Relaxed structures: Pm-3m LaPd3(111) on Fd-3m HfW2(111)

3 cells of LaPd3(111) on 4 of HfW2(111), with [11-2] along [10-1]; the film is strained by +4.3% and +4.3% in the plane and −3.7% along its normal. The learned potential PET-MAD placed the film on the substrate, for up to three pairs of terminations. DFT then relaxed up to 6 Å on each side of the interface, with the rest of the substrate held and the rest of the film rigid, and the same atoms of each slab alone.

The interface (24 Hf, 15 La, 45 Pd and 48 W atoms), relaxed in r2SCAN+rVV10:
132
Lattice="10.6888 0 0 -5.3444 9.2568 0 0 0 36" pbc="T T F"
Hf 2.679 1.549 6.535
Hf 8.023 1.549 6.535
Hf 0.006 6.177 6.535
Hf 5.351 6.177 6.535
W 0.011 0.003 6.948
W 5.355 0.003 6.948
W -2.661 4.631 6.948
W 2.683 4.631 6.948
Hf 0.012 3.09 7.455
Hf 5.357 3.09 7.455
Hf -2.66 7.718 7.455
Hf 2.684 7.718 7.455
W 1.34 0.771 9.066
W 4.013 0.772 9.07
W 6.684 0.771 9.066
W 9.357 0.772 9.07
W 2.677 3.085 9.069
W 8.022 3.085 9.069
W -1.332 5.4 9.066
W 1.341 5.401 9.07
W 4.012 5.4 9.066
W 6.685 5.401 9.07
W 0.005 7.713 9.069
W 5.349 7.713 9.069
Hf 0.003 3.086 10.707
Hf 5.348 3.086 10.707
Hf -2.669 7.715 10.707
Hf 2.676 7.715 10.707
W 2.674 1.542 11.244
W 8.018 1.542 11.244
W 0.002 6.17 11.244
W 5.346 6.17 11.244
Hf 0 0 11.798
Hf 5.344 0 11.798
Hf -2.672 4.628 11.798
Hf 2.672 4.628 11.798
W 2.672 0.002 13.425
W 8.015 0.004 13.446
W 1.334 2.312 13.436
W 4.012 2.314 13.431
W 9.349 2.311 13.447
W -0.001 4.625 13.431
W 5.345 4.626 13.434
W -1.333 6.938 13.427
W 1.337 6.944 13.434
W 4.008 6.945 13.432
W 6.676 6.942 13.425
W 6.688 2.311 13.451
Hf 2.672 4.627 15.049
Hf 5.356 0.004 15.089
Hf 10.677 0.007 15.093
Hf 8.014 4.613 15.089
W 0.002 3.076 15.634
W 5.351 3.087 15.633
W -2.671 7.712 15.571
W 2.668 7.713 15.633
Hf 2.673 1.548 16.125
Hf 0.005 6.168 16.124
Hf 5.339 6.162 16.125
Hf 8.016 1.541 16.271
W -2.684 6.174 17.749
W 5.347 1.507 17.798
W -1.369 3.875 17.796
W 1.367 3.872 17.76
W 3.98 3.876 17.766
W 2.665 6.134 17.763
W -4.007 8.488 17.752
W -1.34 8.48 17.751
W 4.03 8.505 17.801
W 0.005 1.516 17.866
W 6.698 3.877 17.867
W 1.301 8.488 17.861
Pd 2.673 1.539 18.906
Pd -0.006 6.162 18.905
Pd 5.335 6.176 18.907
Pd 5.17 0.152 20.149
La 8.009 1.545 20.075
Pd 5.179 2.922 20.117
Pd -0.061 3.307 20.117
Pd 2.882 7.656 20.115
Pd 5.289 9.032 20.147
Pd -2.442 4.703 20.153
La 2.664 4.626 20.552
La -2.67 7.708 20.58
La 0.879 1.544 22.45
La 6.235 4.625 22.447
Pd 8.89 0.03 22.482
Pd 6.265 1.553 22.484
Pd 8.892 3.056 22.482
La 0.897 7.729 22.453
Pd 3.632 0.078 22.598
Pd 3.638 3.023 22.588
Pd 0.796 4.603 22.589
Pd -1.751 6.073 22.604
Pd 3.575 6.266 22.586
Pd 6.127 7.742 22.598
La 4.45 1.54 24.852
Pd 9.794 1.54 24.852
Pd 1.778 3.083 24.852
Pd 7.122 3.083 24.852
La -0.895 4.626 24.852
Pd 4.45 4.626 24.852
Pd 1.778 6.169 24.852
Pd 7.122 6.169 24.852
Pd -0.895 7.712 24.852
La 4.45 7.712 24.852
Pd -3.567 9.254 24.852
Pd 1.778 9.254 24.852
Pd 0.035 0.071 27.154
Pd 2.595 1.544 27.154
La 8.01 1.544 27.174
Pd 0.036 3.017 27.151
Pd 5.38 3.156 27.154
La 2.666 4.63 27.174
Pd 7.939 4.629 27.154
Pd 5.381 6.103 27.151
Pd 0.035 6.242 27.154
La -2.679 7.715 27.174
Pd 2.595 7.715 27.154
Pd 0.036 9.189 27.151
Pd 3.592 0.051 29.372
Pd 6.167 1.544 29.372
Pd 3.586 3.041 29.372
Pd -1.753 3.137 29.372
Pd 0.822 4.629 29.372
Pd -1.759 6.126 29.372
Pd 3.592 6.223 29.372
Pd 6.167 7.715 29.372
Pd 3.586 9.212 29.372
La 0.886 1.551 29.54
La 6.23 4.637 29.54
La 0.886 7.722 29.54

The strained slab of Pm-3m LaPd3(111) alone (15 La and 45 Pd atoms), relaxed in r2SCAN+rVV10:
60
Lattice="10.6888 0 0 -5.3444 9.2568 0 0 0 22.4" pbc="T T F"
La 8 1.522 6.49
La 2.654 4.608 6.489
La -2.69 7.692 6.489
Pd 5.275 0.08 6.698
Pd 2.772 1.523 6.697
Pd 5.29 2.997 6.692
Pd -0.07 3.167 6.697
Pd -2.573 4.612 6.697
Pd -0.051 6.083 6.692
Pd 5.278 6.25 6.697
Pd 2.773 7.693 6.697
Pd 5.291 9.167 6.692
Pd 8.868 0.057 8.895
La 0.886 1.538 8.87
Pd 6.301 1.539 8.895
Pd 8.861 3.01 8.897
Pd 3.524 3.142 8.895
Pd 0.957 4.625 8.896
La 6.23 4.624 8.87
Pd 3.517 6.094 8.897
Pd -1.82 6.228 8.895
Pd -4.388 7.71 8.896
La 0.886 7.71 8.87
Pd -1.828 9.18 8.897
La 4.447 1.533 11.203
Pd 9.792 1.533 11.203
Pd 1.775 3.076 11.203
Pd 7.12 3.076 11.203
La -0.897 4.619 11.203
Pd 4.447 4.619 11.203
Pd 1.775 6.162 11.203
Pd 7.119 6.162 11.203
Pd -0.897 7.705 11.203
La 4.447 7.705 11.203
Pd -3.569 9.247 11.203
Pd 1.775 9.247 11.203
Pd 0.033 0.064 13.505
Pd 2.592 1.537 13.505
La 8.008 1.537 13.525
Pd 0.034 3.01 13.502
Pd 5.377 3.149 13.505
La 2.663 4.622 13.525
Pd 7.937 4.622 13.505
Pd 5.378 6.096 13.502
Pd 0.033 6.235 13.505
La -2.681 7.708 13.525
Pd 2.592 7.708 13.505
Pd 0.034 9.182 13.502
Pd 3.589 0.044 15.722
Pd 6.164 1.537 15.723
Pd 3.583 3.034 15.723
Pd -1.755 3.13 15.722
Pd 0.82 4.622 15.723
Pd -1.761 6.119 15.723
Pd 3.589 6.215 15.722
Pd 6.164 7.708 15.723
Pd 3.583 9.205 15.723
La 0.883 1.544 15.891
La 6.228 4.63 15.891
La 0.883 7.715 15.891

The interface (24 Hf, 15 La, 45 Pd and 48 W atoms), relaxed in r2SCAN+rVV10:
132
Lattice="10.6888 0 0 -5.3444 9.2568 0 0 0 35.84" pbc="T T F"
W 1.317 0.75 6.65
W 6.662 0.75 6.65
W 4.035 0.751 6.653
W 9.38 0.751 6.653
W 2.672 3.108 6.652
W 8.017 3.108 6.652
W -1.355 5.378 6.65
W 1.363 5.379 6.653
W 3.989 5.378 6.65
W 6.707 5.379 6.653
W 0 7.736 6.652
W 5.344 7.736 6.652
Hf 0.002 3.085 8.132
Hf 5.346 3.085 8.132
Hf -2.67 7.713 8.132
Hf 2.674 7.713 8.132
W 2.674 1.541 8.758
W 8.019 1.541 8.758
W 0.002 6.17 8.758
W 5.346 6.17 8.758
Hf -2.671 4.627 9.262
Hf 2.673 4.627 9.262
Hf -5.343 9.256 9.262
Hf 0.001 9.256 9.262
W -1.334 2.314 10.929
W 1.336 2.314 10.93
W 4.01 2.314 10.929
W 6.68 2.314 10.93
W 0 4.626 10.928
W 5.344 4.626 10.928
W -4.007 6.943 10.929
W -1.336 6.942 10.93
W 1.338 6.943 10.929
W 4.008 6.942 10.93
W -2.672 9.254 10.928
W 2.672 9.254 10.928
Hf 0 0 12.57
Hf 5.344 0 12.57
Hf -2.672 4.628 12.57
Hf 2.672 4.628 12.57
W 0.001 3.085 13.129
W 5.344 3.086 13.11
W -2.673 7.713 13.11
W 2.672 7.716 13.111
Hf 2.662 1.54 13.664
Hf 8.016 1.552 13.664
Hf 0.003 6.167 13.663
Hf 5.342 6.173 13.672
W -0.001 1.548 15.322
W 5.332 1.532 15.297
W -1.331 3.854 15.326
W 1.332 3.854 15.322
W 3.989 3.857 15.282
W 6.665 3.861 15.285
W -2.666 6.153 15.282
W 2.68 6.184 15.284
W -4.004 8.47 15.289
W -1.322 8.48 15.296
W 1.329 8.5 15.3
W 4.018 8.504 15.282
Hf 2.661 1.508 16.862
Hf 7.995 1.572 16.862
Hf 0.034 6.174 16.861
Hf 5.34 6.175 16.966
W 0.044 0.022 17.487
W 8.015 4.573 17.489
W 2.633 4.657 17.485
W 5.339 0.002 17.606
Hf 5.25 3.063 17.768
Hf -2.594 7.636 17.767
Hf 2.689 7.808 17.767
Hf 0.005 3.083 18.062
Pd 6.948 6.145 19.643
Pd 9.524 1.045 19.663
Pd 2.318 3.071 19.656
Pd 4.51 4.74 19.679
Pd -1.188 5.085 19.666
Pd 4.51 7.567 19.673
Pd 4.526 1.471 19.803
Pd -0.875 7.797 19.81
Pd 1.683 9.192 19.82
La 1.738 0.196 20.115
La 7.34 2.981 20.115
La 1.592 5.994 20.114
La -0.01 3.067 22.114
Pd 8.059 1.445 22.236
Pd 2.696 1.597 22.232
Pd 5.31 3.09 22.173
Pd 2.713 4.544 22.212
Pd -2.656 4.677 22.212
Pd -0.096 6.147 22.237
La 5.337 6.153 22.235
Pd -2.684 7.653 22.173
Pd 2.69 7.695 22.178
Pd 5.26 9.229 22.214
La -0.011 9.239 22.289
Pd 0.88 1.517 24.535
Pd 6.224 1.517 24.535
La 3.552 3.059 24.535
Pd 8.897 3.059 24.535
Pd 0.88 4.602 24.535
Pd 6.224 4.602 24.535
La -1.792 6.145 24.535
Pd 3.552 6.145 24.535
Pd 0.88 7.688 24.535
Pd 6.224 7.688 24.535
Pd -1.792 9.231 24.535
La 3.552 9.231 24.535
Pd 4.483 1.451 26.834
Pd -0.862 1.59 26.838
Pd 1.697 3.063 26.837
Pd -0.861 4.537 26.834
Pd 4.482 4.676 26.838
Pd 7.042 6.148 26.837
Pd 4.483 7.622 26.834
Pd -0.862 7.761 26.838
Pd 1.697 9.234 26.837
La 7.113 3.063 26.857
La 1.768 6.149 26.857
La -3.576 9.234 26.857
Pd 8.033 1.474 29.056
Pd 2.694 1.57 29.055
Pd 5.269 3.063 29.056
Pd 2.688 4.56 29.056
Pd -2.65 4.656 29.055
Pd -0.075 6.149 29.056
Pd -2.656 7.646 29.056
Pd 2.694 7.742 29.055
Pd 5.269 9.234 29.056
La -0.012 3.07 29.223
La 5.333 6.156 29.223
La -0.012 9.242 29.223

The interface (24 Hf, 15 La, 45 Pd and 48 W atoms), relaxed in r2SCAN+rVV10:
132
Lattice="10.6888 0 0 -5.3444 9.2568 0 0 0 38.4" pbc="T T F"
W 0.007 0.009 7.491
W 5.351 0.009 7.491
W -2.666 4.637 7.491
W 2.679 4.637 7.491
Hf 0.01 3.093 8.01
Hf 5.354 3.093 8.01
Hf -2.663 7.721 8.01
Hf 2.682 7.721 8.01
W 1.349 0.777 9.481
W 4.006 0.778 9.483
W 6.694 0.777 9.481
W 9.351 0.778 9.483
W 2.678 3.077 9.484
W 8.023 3.077 9.484
W -1.323 5.405 9.481
W 1.334 5.407 9.483
W 4.021 5.405 9.481
W 6.679 5.407 9.483
W 0.006 7.705 9.484
W 5.351 7.705 9.484
Hf 0.003 3.084 11.145
Hf 5.348 3.084 11.145
Hf -2.669 7.713 11.145
Hf 2.675 7.713 11.145
W 2.676 1.542 11.688
W 8.02 1.542 11.688
W 0.003 6.17 11.688
W 5.348 6.17 11.688
Hf -2.67 4.627 12.213
Hf 2.674 4.627 12.213
Hf -5.342 9.255 12.213
Hf 0.002 9.255 12.213
W 2.672 0 13.869
W 8.017 0 13.869
W -1.336 2.314 13.869
W 1.336 2.314 13.869
W 4.008 2.314 13.869
W 6.68 2.314 13.869
W 0 4.628 13.869
W 5.344 4.628 13.869
W -4.008 6.943 13.869
W -1.336 6.943 13.869
W 1.336 6.943 13.869
W 4.008 6.943 13.869
Hf 5.351 0.002 15.509
Hf -2.673 4.63 15.51
Hf 2.673 4.623 15.51
Hf -5.344 9.256 15.513
W 0.003 3.074 16.048
W 5.348 3.084 16.037
W -2.681 7.718 16.044
W 2.682 7.72 16.045
Hf 2.68 1.531 16.611
Hf 8.027 1.552 16.609
Hf 0.004 6.171 16.565
Hf 5.334 6.172 16.611
W 1.369 3.841 18.213
W -1.356 3.893 18.214
W 2.654 6.136 18.207
W -2.699 6.154 18.213
W -1.29 8.49 18.209
W 1.342 8.52 18.219
W 0.022 1.505 18.265
W 5.367 1.548 18.251
W 4.007 3.841 18.268
W 6.667 3.874 18.256
W -4.048 8.487 18.271
W 4.036 8.524 18.264
Hf -0.001 6.165 19.605
Hf 2.721 1.476 19.796
Hf 8.068 1.619 19.805
Hf 5.268 6.179 19.799
Pd -0.077 3.206 20.53
Pd 2.628 4.762 20.545
Pd 2.606 7.574 20.522
Pd -2.516 7.729 20.526
Pd -0.083 9.142 20.547
Pd -2.524 4.604 20.556
La 0.025 0.004 21.394
La 5.347 3.1 21.412
Pd 7.431 0.507 22.046
Pd 2.091 2.58 22.052
Pd 6.541 6.178 22.051
La 0.018 6.181 22.328
La 3.516 0.121 23.658
La 8.853 2.983 23.656
La 3.703 6.182 23.659
Pd 0.755 1.432 23.993
Pd 6.106 1.668 23.994
Pd 3.754 3.163 23.999
Pd 1.042 4.398 23.981
Pd 6.217 4.45 23.999
Pd -2.044 6.188 23.979
Pd -4.468 7.916 23.994
Pd 1.045 7.955 23.986
Pd 3.755 9.201 23.99
Pd 1.795 0.008 26.237
La 7.14 0.008 26.237
Pd -0.877 1.551 26.237
Pd 4.467 1.551 26.237
La 1.795 3.094 26.237
Pd 7.14 3.094 26.237
Pd -0.877 4.637 26.237
Pd 4.467 4.637 26.237
La -3.549 6.18 26.237
Pd 1.795 6.18 26.237
Pd -0.877 7.722 26.237
Pd 4.467 7.722 26.237
Pd 5.285 0.012 28.539
Pd 2.726 1.486 28.536
Pd 8.07 1.624 28.54
Pd -0.06 3.097 28.539
Pd -2.618 4.571 28.536
Pd 2.725 4.71 28.54
Pd 5.285 6.183 28.539
Pd 2.726 7.657 28.536
Pd -2.619 7.796 28.54
La 0.011 0.012 28.559
La 5.356 3.098 28.559
La 0.011 6.183 28.559
Pd 8.857 0.012 30.758
Pd 6.276 1.509 30.758
Pd 0.937 1.605 30.757
Pd 3.512 3.097 30.758
Pd 0.931 4.594 30.758
Pd 6.282 4.691 30.757
Pd -1.832 6.183 30.758
Pd -4.413 7.68 30.758
Pd 0.937 7.776 30.757
La 3.576 0.019 30.925
La -1.769 3.105 30.925
La 3.576 6.191 30.925
